Relaxed structures: C2/c CaGa4O7(110) on Fd-3m Si(100)

2 cells of CaGa4O7(110) on 6 of Si(100), with [1-12] along [01-3]; the film is strained by +2.9% and −1.9% in the plane and −0.4% along its normal. The learned potential PET-MAD placed the film on the substrate, for up to three pairs of terminations. DFT then relaxed up to 6 Å on each side of the interface, with the rest of the substrate held and the rest of the film rigid, and the same atoms of each slab alone.

The interface (12 Ca, 48 Ga, 12 H, 84 O and 102 Si atoms), relaxed in r2SCAN+rVV10:
258
Lattice="3.8403 7.6806 0 -7.6806 7.6806 0 0 0 60.48" pbc="T T F"
H -1.918 5.5 7.47
H 1.923 5.5 7.47
H -5.758 9.34 7.47
H -1.918 9.34 7.47
H 1.923 9.34 7.47
H -1.918 13.18 7.47
H -1.926 3.691 8.62
H -5.766 7.531 8.62
H -1.926 7.531 8.62
H 1.915 7.531 8.62
H -5.766 11.371 8.62
H -1.926 11.371 8.62
Si -1.92 2.223 8.843
Si -5.761 6.063 8.843
Si -1.92 6.063 8.843
Si 1.92 6.063 8.843
Si -5.761 9.904 8.843
Si -1.92 9.904 8.843
Si -0.001 1.896 10.134
Si -3.842 5.736 10.134
Si -0.001 5.736 10.134
Si -3.842 9.576 10.134
Si -0.001 9.576 10.134
Si -3.842 13.416 10.134
Si 0 3.818 11.491
Si -3.84 7.658 11.491
Si 0 7.658 11.491
Si -3.84 11.499 11.491
Si 0 11.499 11.491
Si -3.84 15.339 11.491
Si -1.921 3.842 12.847
Si 1.92 3.842 12.847
Si -5.761 7.683 12.847
Si -1.921 7.683 12.847
Si 1.92 7.683 12.847
Si -1.921 11.523 12.847
Si -1.92 1.92 14.202
Si -5.76 5.76 14.202
Si -1.92 5.76 14.202
Si 1.92 5.76 14.202
Si -5.76 9.601 14.202
Si -1.92 9.601 14.202
Si 0 1.92 15.559
Si -3.84 5.76 15.559
Si 0 5.76 15.559
Si -3.84 9.601 15.559
Si 0 9.601 15.559
Si -3.84 13.441 15.559
Si 0 0 16.917
Si -3.84 3.84 16.917
Si 0 3.84 16.917
Si -3.84 7.681 16.917
Si 0 7.681 16.917
Si -3.84 11.521 16.917
Si -1.92 3.84 18.275
Si 1.92 3.84 18.275
Si -5.76 7.681 18.275
Si -1.92 7.681 18.275
Si 1.92 7.681 18.275
Si -1.92 11.521 18.275
Si -1.92 1.92 19.633
Si -5.76 5.76 19.633
Si -1.92 5.76 19.633
Si 1.92 5.76 19.633
Si -5.76 9.601 19.633
Si -1.92 9.601 19.633
Si 0 1.92 20.99
Si -3.84 5.76 20.99
Si 0 5.76 20.99
Si -3.84 9.601 20.99
Si 0 9.601 20.99
Si -3.84 13.441 20.99
Si 0 0 22.348
Si -3.84 3.84 22.348
Si 0 3.84 22.348
Si -3.84 7.681 22.348
Si 0 7.681 22.348
Si -3.84 11.521 22.348
Si -1.92 3.84 23.706
Si 1.92 3.84 23.706
Si -5.76 7.681 23.706
Si -1.92 7.681 23.706
Si 1.92 7.681 23.706
Si -1.92 11.521 23.706
Si -1.92 1.92 25.064
Si -5.76 5.76 25.064
Si -1.92 5.76 25.064
Si 1.92 5.76 25.064
Si -5.76 9.601 25.064
Si -1.92 9.601 25.064
Si 0 1.795 26.439
Si 0.009 5.7 26.352
Si -3.857 5.846 26.383
Si 0.011 9.646 26.412
Si -3.847 9.63 26.473
Si -3.836 13.421 26.484
Si 0.079 7.628 27.63
Si -0.034 3.76 27.666
Si -3.937 3.965 27.717
Si -3.813 7.708 27.832
Si -3.865 11.528 27.909
Si -3.797 15.276 27.953
Si -1.961 4.003 28.933
Si -1.77 7.619 29.011
Si 1.761 3.877 29.16
Si 1.834 7.538 29.214
Si -5.644 7.547 29.329
Si -1.909 11.646 29.284
Si 1.297 9.691 29.983
Si -1.129 9.575 30.168
Si -1.489 5.758 30.445
Si 0.892 5.635 30.515
Si -5.717 9.627 30.452
Si -2.243 13.43 30.915
O 0.773 1.763 31.719
O -1.62 9.312 31.789
Ga -3.573 9.919 31.842
Ga -1.275 2.176 31.917
O 1.3 5.362 32.15
O -4.882 5.53 32.164
Ca 3.004 6.74 32.788
Ca -2.961 6.798 32.845
O 1.612 8.571 32.955
O -4.211 8.628 33.058
Ga -0.187 8.969 33.08
O -3.118 11.266 33.101
O -1.025 3.532 33.163
Ga -5.958 9.008 33.328
Ga -1.447 12.012 33.503
Ga 0.581 4.396 33.561
O -0.132 10.707 33.783
O -1.1 7.68 33.958
O -6.933 7.721 34.096
O -5.924 10.712 34.061
Ga -2.339 3.686 34.485
Ga -4.242 11.392 34.575
O -2.881 5.428 34.662
O -4.763 13.147 34.694
O 0.07 5.071 35.187
O -1.901 12.664 35.173
Ga -6.258 6.719 35.449
Ga -0.472 6.802 35.401
O -1.799 2.846 35.983
O -4.609 7.46 35.97
O 1.167 7.511 35.974
O -3.671 10.471 36.005
Ga -3.345 6.123 36.296
Ga 2.389 6.153 36.31
O -1.691 6.847 36.819
Ga -4.508 9.107 36.858
Ga 1.257 9.146 36.859
O -3.611 14.483 36.877
Ca 0.043 3.663 37.136
Ca -1.877 11.343 37.136
O -6.247 9.485 37.317
O -0.486 9.485 37.317
O -3.927 5.063 37.629
O 1.833 5.063 37.629
Ga -7.366 8.224 38.096
Ga -1.606 8.224 38.096
O -3.349 8.806 38.269
O 2.411 8.806 38.269
O -1.296 4.088 39
O -3.217 11.769 39
Ga -3.041 4.669 39.174
Ga -4.961 12.35 39.174
O -6.479 7.83 39.64
O -0.719 7.83 39.64
O 1.601 3.409 39.953
O -0.32 11.089 39.953
Ca -4.689 9.23 40.133
Ca 1.071 9.23 40.133
Ga -0.142 3.769 40.427
O -2.952 6.051 40.443
O 2.808 6.051 40.443
Ga -2.062 11.45 40.427
Ga -1.285 6.76 40.981
Ga -3.205 14.44 40.981
O -0.977 2.424 41.323
O -2.897 10.104 41.323
O -0.06 5.393 41.36
O -1.981 13.073 41.36
Ga -4.156 6.118 41.878
Ga 1.604 6.118 41.878
O -4.665 7.875 42.031
O 1.095 7.875 42.031
O -1.768 7.453 42.611
O -3.688 15.133 42.611
Ga -0.357 1.529 42.763
Ga -2.277 9.21 42.763
O -3.536 5.223 43.319
O 2.225 5.223 43.319
O -6.372 9.935 43.282
O -0.612 9.935 43.282
Ga -5.148 8.568 43.661
Ga 0.613 8.568 43.661
O -1.56 1.596 44.198
Ga 1.39 3.877 44.215
O -3.481 9.276 44.198
Ga -0.531 11.558 44.215
Ca -1.744 6.097 44.509
Ca -3.664 13.778 44.509
O -0.353 4.238 44.689
O -2.273 11.919 44.689
O -5.714 7.497 45.002
O 0.046 7.497 45.002
Ga -1.472 2.977 45.468
Ga -3.392 10.658 45.468
O -3.216 3.559 45.641
O -5.136 11.24 45.641
O -3.083 6.522 46.373
O 2.677 6.522 46.373
Ga -4.827 7.103 46.546
Ga 0.933 7.103 46.546
O -0.585 2.584 47.013
O -2.506 10.265 47.013
O -0.186 5.843 47.326
O -2.107 13.524 47.326
Ca 1.205 3.984 47.505
Ca -0.716 11.664 47.505
Ga -1.929 6.204 47.799
O -4.739 8.485 47.816
O 1.021 8.485 47.816
Ga -3.849 13.884 47.799
Ga -1.148 1.503 48.342
Ga -3.068 9.184 48.342
O -2.765 4.88 48.715
O -7.6 7.832 48.71
O -1.839 7.832 48.71
O -4.685 12.561 48.715
Ga -5.943 8.587 49.252
Ga -0.182 8.587 49.252
O 1.169 2.642 49.398
O -0.751 10.323 49.398
O -1.708 2.193 49.94
O -3.628 9.873 49.94
Ga -2.107 3.956 50.11
Ga -4.028 11.636 50.11
O -0.501 4.704 50.749
O -5.347 7.674 50.686
O 0.413 7.674 50.686
O -2.421 12.384 50.749
Ga 0.649 3.19 51.092
Ga -1.271 10.87 51.092
O -3.359 3.967 51.543
O -5.279 11.648 51.543
Ga -6.195 6.371 51.636
Ga -0.434 6.371 51.636
Ca -3.552 8.624 51.933
Ca 2.209 8.624 51.933
O -2.16 6.709 52.145
O -4.08 14.389 52.145
O 0.072 2.144 52.356
Ga -3.451 5.525 52.423
Ga 2.309 5.525 52.423
O -1.848 9.825 52.356
O -4.937 6.267 52.987
O 0.823 6.267 52.987

The strained slab of C2/c CaGa4O7(110) alone (12 Ca, 48 Ga and 84 O atoms), relaxed in r2SCAN+rVV10:
144
Lattice="3.8403 7.6806 0 -7.6806 7.6806 0 0 0 34.56" pbc="T T F"
O 0.421 1.355 6.625
O -1.5 9.036 6.625
Ga -1.057 2.094 7.209
O -4.562 5.467 7.244
O 1.199 5.467 7.245
Ga -2.977 9.774 7.209
O -4.275 8.595 7.454
O 1.485 8.595 7.454
Ca -2.881 6.689 7.677
Ca 2.88 6.689 7.677
Ga -5.997 8.935 7.974
Ga -0.237 8.935 7.974
O -1.146 3.662 8.061
O -3.066 11.342 8.061
Ga 0.607 4.438 8.514
Ga -1.313 12.118 8.514
O -6.846 7.64 8.932
O -1.085 7.64 8.931
O -5.922 10.605 8.855
O -0.162 10.605 8.855
Ga -2.395 3.678 9.496
Ga -4.315 11.359 9.496
O -2.793 5.441 9.664
O -4.713 13.122 9.664
O 0.081 4.984 10.202
O -1.839 12.665 10.202
Ga -6.239 6.722 10.358
Ga -0.478 6.722 10.358
O -1.741 2.741 10.883
O -4.58 7.477 10.881
O 1.18 7.477 10.881
O -3.661 10.421 10.883
Ga -3.348 6.133 11.264
Ga 2.412 6.134 11.264
O -1.676 6.825 11.797
Ga -4.501 9.098 11.806
Ga 1.259 9.098 11.806
O -3.596 14.506 11.798
Ca 0.053 3.649 12.091
Ca -1.867 11.329 12.091
O -6.236 9.471 12.271
O -0.476 9.471 12.271
O -3.917 5.049 12.584
O 1.843 5.049 12.584
Ga -7.356 8.21 13.05
Ga -1.595 8.21 13.05
O -3.339 8.791 13.223
O 2.421 8.791 13.223
O -1.286 4.074 13.955
O -3.206 11.755 13.955
Ga -3.03 4.655 14.128
Ga -4.95 12.336 14.128
O -6.469 7.816 14.595
O -0.709 7.816 14.595
O 1.611 3.395 14.908
O -0.31 11.075 14.908
Ca -4.679 9.216 15.087
Ca 1.081 9.216 15.087
Ga -0.132 3.755 15.381
O -2.942 6.037 15.398
O 2.818 6.037 15.398
Ga -2.052 11.436 15.381
Ga -1.275 6.746 15.935
Ga -3.195 14.426 15.935
O -0.967 2.41 16.277
O -0.05 5.379 16.314
O -2.887 10.09 16.277
O -1.971 13.059 16.314
Ga -4.146 6.104 16.833
Ga 1.614 6.104 16.833
O -4.655 7.861 16.985
O 1.105 7.861 16.985
O -1.758 7.439 17.565
O -3.678 15.119 17.565
Ga -0.346 1.515 17.718
Ga -2.267 9.196 17.718
O -6.362 9.921 18.236
O -0.602 9.921 18.236
O -3.526 5.209 18.274
O 2.235 5.209 18.274
Ga -5.138 8.554 18.616
Ga 0.623 8.554 18.616
O -1.55 1.582 19.153
Ga 1.4 3.863 19.169
O -3.47 9.262 19.153
Ga -0.52 11.544 19.169
Ca -1.734 6.083 19.463
Ca -3.654 13.764 19.463
O -0.343 4.224 19.643
O -2.263 11.905 19.643
O -5.704 7.483 19.956
O 0.056 7.483 19.956
Ga -1.462 2.963 20.422
Ga -3.382 10.644 20.422
O -3.206 3.545 20.595
O -5.126 11.226 20.595
O -3.073 6.508 21.327
O 2.687 6.508 21.327
Ga -4.817 7.089 21.5
Ga 0.943 7.089 21.5
O -0.575 2.57 21.967
O -2.495 10.251 21.967
O -0.176 5.829 22.28
O -2.096 13.509 22.28
Ca 1.215 3.97 22.46
Ca -0.705 11.65 22.46
Ga -1.919 6.19 22.753
O -4.729 8.471 22.77
O 1.032 8.471 22.77
Ga -3.839 13.87 22.753
Ga -1.137 1.489 23.296
Ga -3.058 9.17 23.296
O -2.755 4.866 23.669
O -7.59 7.818 23.665
O -1.829 7.818 23.665
O -4.675 12.547 23.669
Ga -5.933 8.573 24.206
Ga -0.172 8.573 24.206
O 1.179 2.628 24.352
O -0.741 10.309 24.352
O -1.698 2.179 24.894
O -3.618 9.859 24.894
Ga -2.097 3.942 25.065
Ga -4.018 11.622 25.065
O -5.337 7.66 25.64
O 0.423 7.66 25.64
O -0.491 4.69 25.703
O -2.411 12.37 25.703
Ga 0.659 3.176 26.046
Ga -1.261 10.856 26.046
O -3.349 3.953 26.498
O -5.269 11.634 26.498
Ga -6.184 6.357 26.59
Ga -0.424 6.357 26.59
Ca -3.542 8.61 26.887
Ca 2.219 8.61 26.887
O -2.15 6.695 27.1
O -4.07 14.375 27.1
O 0.082 2.13 27.311
O -1.838 9.811 27.311
Ga -3.441 5.511 27.377
Ga 2.319 5.511 27.377
O -4.927 6.253 27.941
O 0.834 6.253 27.941
